Relaxed surfaces of MgAlInTe4 (I-4)

Miller indices refer to the conventional cell with roughly a = 6.3 Å, c = 12.2 Å. A slab's termination, or an adsorbate's site, needn't be the most stable one. Unless it was free, the lattice is the bulk crystal's, which may come from another functional.

A (101) slab (3 Al, 3 In, 3 Mg and 12 Te atoms), relaxed in r2SCAN+rVV10 with the first 9 atoms held:
21
Lattice="6.1979 0 0 -3.099 6.8482 0 0 0 29.737" pbc="T T F"
Te -1.329 3.295 11.513
Te 1.617 6.264 12.697
Mg 3.099 4.044 13.555
Te 1.329 1.953 14.157
In 0 6.766 14.937
Te -1.617 4.662 15.855
Al 0 2.641 16.319
Te 4.869 0.49 17.04
Te 1.617 3.46 18.224
Te 4.59 2.152 7.008
Mg 5.862 0.301 8.448
Te 1.346 4.776 8.62
In 3.212 2.747 9.251
Te 1.588 0.682 10.4
Al -0.01 5.416 10.759
Mg 3.152 1.31 19.048
Te -1.616 5.95 19.609
In 0.079 3.843 20.519
Al 2.742 6.403 21.3
Te 4.577 1.8 21.481
Te 1.691 4.568 22.67

A (100) slab (4 Al, 4 In, 4 Mg and 16 Te atoms), relaxed in r2SCAN+rVV10:
28
Lattice="6.1979 0 0 0 12.2138 0 0 0 27.1777" pbc="T T F"
Te 4.58 1.347 6.994
Te 1.479 4.739 7.247
In 3.143 2.968 8.595
Mg 5.823 0.47 9.174
Al 0.392 5.629 9.315
Te 1.57 7.749 10.236
Te 4.428 10.604 10.414
Te 4.711 4.457 10.553
Te 1.591 1.674 10.671
Mg 3.099 6.181 12.038
Al 3.066 12.199 12.013
In 6.174 9.177 12.099
Te 4.721 1.575 13.33
Te 1.333 4.541 13.495
Te 1.766 10.648 13.682
Te 4.576 7.682 13.848
Mg 0 0.074 15.14
In 3.123 3.07 15.079
Al 0.033 6.092 15.165
Te 1.508 7.781 16.506
Te 4.586 10.564 16.625
Te 4.869 4.497 16.764
Te 1.529 1.642 16.942
Al 2.707 11.736 17.863
Mg 3.474 6.577 18.004
In 6.154 9.075 18.583
Te 1.62 10.845 19.931
Te 4.717 7.453 20.184

A (101) slab (6 Al, 6 In, 6 Mg and 24 Te atoms), relaxed in r2SCAN+rVV10 with the first 20 atoms held:
42
Lattice="6.1979 0 0 0 13.6964 0 0 0 30.9211" pbc="T T F"
Te 4.869 3.295 11.513
Te 1.77 10.143 11.513
Te 1.617 6.264 12.697
Te 4.716 13.113 12.697
Mg 3.099 4.044 13.555
Mg 0 10.892 13.555
Te 1.329 1.953 14.157
Te 4.428 8.801 14.157
In 0 6.766 14.937
In 3.099 13.615 14.937
Te 4.581 4.662 15.855
Te 1.482 11.51 15.855
Al 0 2.641 16.319
Al 3.099 9.489 16.319
Te 4.869 0.49 17.04
Te 1.77 7.338 17.04
Te 1.617 3.46 18.224
Te 4.716 10.308 18.224
Mg 3.099 1.239 19.082
Mg 0 8.087 19.082
Te 4.689 2.385 7.095
Mg 5.752 0.372 8.507
Te 4.458 11.622 8.572
Te 1.453 5.169 8.734
In 0.441 9.612 8.654
In 3.144 2.921 9.254
Mg 2.263 7.592 10.032
Te 1.623 0.695 10.336
Te 4.938 7.751 10.469
Al 3.128 12.235 10.734
Al 6.071 5.456 10.779
Te 1.202 12.81 19.47
Te 4.514 5.939 19.606
In 2.97 10.823 20.308
In 0.084 3.877 20.528
Al 2.711 6.452 21.329
Te 4.659 1.838 21.489
Te 1.445 8.714 21.453
Al 0.101 13.472 21.741
Te 1.669 4.628 22.697
Te 4.221 11.826 22.681
Te 2.001 13.312 23.598

A (103) slab (4 Al, 4 In, 4 Mg and 16 Te atoms), relaxed in r2SCAN+rVV10 with the first 12 atoms held:
28
Lattice="6.1979 0 0 -3.099 11.1232 0 0 0 27.0516" pbc="T T F"
Al 3.099 4.116 11.016
Te 1.482 6.1 11.617
In 3.099 8.382 11.867
Te 1.329 10.536 12.201
Mg 0 1.525 12.717
Te 4.716 3.879 13.076
Te -1.329 7.833 13.976
Al 0 10.059 14.419
Te 1.482 0.92 15.02
In 3.099 3.202 15.269
Te 1.329 5.355 15.603
Mg 3.099 7.468 16.12
Te 1.628 7.082 7.023
Te 4.727 0.185 7.491
Al 2.692 9.057 8.087
Te 4.384 4.533 8.722
In -0.355 2.183 8.941
Mg 0.056 6.65 9.225
Te -1.465 9.056 9.674
Te 1.835 1.813 10.577
Te 1.649 9.862 16.452
Te 4.884 2.699 17.37
Al 0.073 4.929 17.929
In -0.394 9.361 18.297
Te -1.665 6.907 18.443
Mg 2.7 2.478 19.116
Te 1.537 0.104 19.758
Te 1.409 4.64 20.043

A (102) slab (5 Al, 5 In, 5 Mg and 20 Te atoms), relaxed in r2SCAN+rVV10 with the first 7 atoms held:
35
Lattice="6.1979 0 0 0 17.4022 0 0 0 23.3502" pbc="T T F"
Te 4.428 10.814 11.535
Te 4.716 15.366 11.52
Te 4.869 2.017 11.629
Al 0 4.286 11.629
In 0 8.637 11.629
Mg 0 12.987 11.629
Te 4.581 6.35 11.83
Te 4.791 10.681 6.629
Te 4.448 2.194 6.906
Te 4.667 6.473 7.138
Te 4.421 15.144 7.196
Mg 5.822 0.11 7.782
Al 5.758 8.593 7.776
In 5.856 12.843 7.82
In 3.194 2.257 9.31
Te 1.274 4.312 9.328
Te 1.598 8.922 9.337
Mg 3.091 6.458 9.37
Te 1.847 12.846 9.495
Al 3.053 15.206 9.48
Te 1.553 17.302 9.713
Te 1.439 17.3 13.59
Te 1.68 4.545 13.667
Mg 3.072 2.134 13.76
Te 1.766 8.538 13.808
Al 3.118 10.834 13.896
In 3.133 14.973 13.857
Te 1.376 12.842 14.063
Al 5.794 17.288 15.333
In 5.845 4.48 15.514
Mg 5.772 8.646 15.542
Te 4.5 10.953 16.004
Te 4.717 15.177 16.137
Te 4.6 2.034 16.168
Te 4.727 6.464 16.831

A (110) slab (4 Al, 4 In, 4 Mg and 16 Te atoms), relaxed in r2SCAN+rVV10 with the first 14 atoms held:
28
Lattice="7.5168 0 0 -2.4063 7.1212 0 0 0 29.9915" pbc="T T F"
Te 0.048 2.797 11.553
Mg 0 0 11.756
Al 2.555 3.561 11.756
Te 2.476 6.181 11.96
Te 3.73 2.467 13.839
In -1.203 3.561 13.948
Te -0.994 6.358 14.056
Te 2.603 6.358 15.935
Al 0 0 16.139
Mg 2.555 3.561 16.139
Te -0.079 2.62 16.342
Te -1.232 6.028 18.221
In 3.758 0 18.33
Te 3.967 2.798 18.439
Te 0.008 2.47 6.631
Te 2.472 6.369 7.149
Al 7.172 0.311 7.808
Mg 2.069 3.672 7.886
Te -1.345 5.959 9.382
In 3.642 0.019 9.631
Te 3.976 2.815 9.639
Te 0.072 2.739 20.21
Al 2.549 3.531 20.569
Mg -2.364 7.105 20.639
Te 2.491 6.165 20.698
In 5.929 3.907 22.149
Te 3.646 2.499 22.66
Te -1.053 6.397 22.926
